Relaxed surfaces of ZnInGaS4 (I-4)

Miller indices refer to the conventional cell with roughly a = 5.4 Å, c = 10.5 Å. A slab's termination, or an adsorbate's site, needn't be the most stable one. Unless it was free, the lattice is the bulk crystal's, which may come from another functional.

A (100) slab (4 Ga, 4 In, 16 S and 4 Zn atoms), relaxed in r2SCAN+rVV10:
28
Lattice="5.4804 0 0 0 10.4094 0 0 0 25.4334" pbc="T T F"
S 1.342 6.428 7.118
S 4.3 9.17 7.056
Ga 0.028 7.728 8.269
Zn 2.426 5.621 8.839
In 3.071 9.907 8.922
S 1.442 3.801 9.895
S 4.114 6.696 9.876
S 4.151 1.427 10.024
S 1.167 8.962 10.002
In 5.444 5.212 11.313
Zn 0.039 0.059 11.363
Ga 2.727 2.614 11.362
S 1.316 1.43 12.699
S 1.424 6.635 12.734
S 4.174 9.025 12.651
S 4.047 3.82 12.782
In 2.777 0.007 14.121
Zn 2.702 5.263 14.07
Ga 0.014 7.818 14.071
S 1.573 3.757 15.431
S 4.07 6.632 15.409
S 1.298 9.005 15.539
S 4.106 1.491 15.557
In 5.149 4.703 16.512
Zn 0.314 0.417 16.595
Ga 2.712 2.523 17.164
S 1.398 1.224 18.315
S 3.921 3.965 18.377

A (121) slab (5 Ga, 5 In, 20 S and 5 Zn atoms), relaxed in r2SCAN+rVV10 with the first 13 atoms held:
35
Lattice="6.4889 0 0 0.4539 10.098 0 0 0 26.078" pbc="T T F"
S 3.486 8.779 10.911
S 2.345 2.207 11.461
In 6.489 1.487 11.751
S 1.183 5.857 11.941
Ga 5.559 5.101 12.347
S 6.872 9.302 12.69
Zn 4.629 8.715 12.944
S 5.347 3.039 13.297
S 4.659 6.564 13.847
In 2.314 5.845 14.137
S 3.043 0.116 14.327
Ga 1.384 9.458 14.733
S 2.243 3.561 15.076
S 3.48 7.039 7.115
S 2.321 0.744 7.858
Ga 1.654 6.322 8.042
S 1.041 4.322 8.505
Zn 0.383 0.039 8.581
S 0.384 7.957 8.974
In 4.556 7.223 9.266
S 5.377 1.492 9.578
Ga 3.211 0.739 9.849
Zn 2.251 4.26 10.387
S 4.485 4.982 10.384
Zn 6.486 2.918 15.267
S 1.558 7.467 15.893
S 0.046 0.775 16.273
In 4.139 0.242 16.548
S 5.308 4.015 17.064
Ga 3.002 3.594 17.206
In 6.326 6.174 17.234
Zn 3.088 6.992 17.648
S 4.938 8.114 17.981
S 3.01 1.608 18.211
S 1.955 5.282 18.505

A (100) slab (6 Ga, 6 In, 24 S and 6 Zn atoms), relaxed in r2SCAN+rVV10 with the first 18 atoms held:
42
Lattice="5.4804 0 0 0 10.4094 0 0 0 30.9138" pbc="T T F"
S 1.304 1.418 12.663
S 4.164 8.992 12.65
S 4.056 3.787 12.783
S 1.436 6.622 12.771
In 2.74 0 14.087
Zn 2.74 5.205 14.087
Ga 0 7.807 14.087
S 1.424 3.787 15.391
S 4.044 6.622 15.403
S 4.177 1.418 15.511
S 1.316 8.992 15.523
Zn 0 0 16.827
Ga 2.74 2.602 16.827
In 0 5.205 16.827
S 1.304 1.418 18.143
S 4.164 8.992 18.131
S 4.056 3.787 18.263
S 1.436 6.622 18.251
S 1.351 6.409 7.116
S 4.302 9.14 7.054
Ga 0.031 7.7 8.269
Zn 2.432 5.603 8.839
In 3.064 9.878 8.913
S 1.436 3.795 9.897
S 4.122 6.67 9.882
S 4.147 1.402 10.008
S 1.166 8.929 10.003
Ga 2.735 2.604 11.343
In 5.462 5.21 11.34
Zn 0.019 0.023 11.351
In 2.759 0.005 19.574
Zn 2.721 5.227 19.563
Ga 0.005 7.809 19.571
S 1.574 3.724 20.91
S 4.073 6.607 20.906
S 4.099 1.465 21.032
S 1.304 8.999 21.017
In 5.157 4.674 22.001
Zn 0.309 0.399 22.075
Ga 2.71 2.495 22.644
S 1.389 1.204 23.798
S 3.918 3.935 23.86
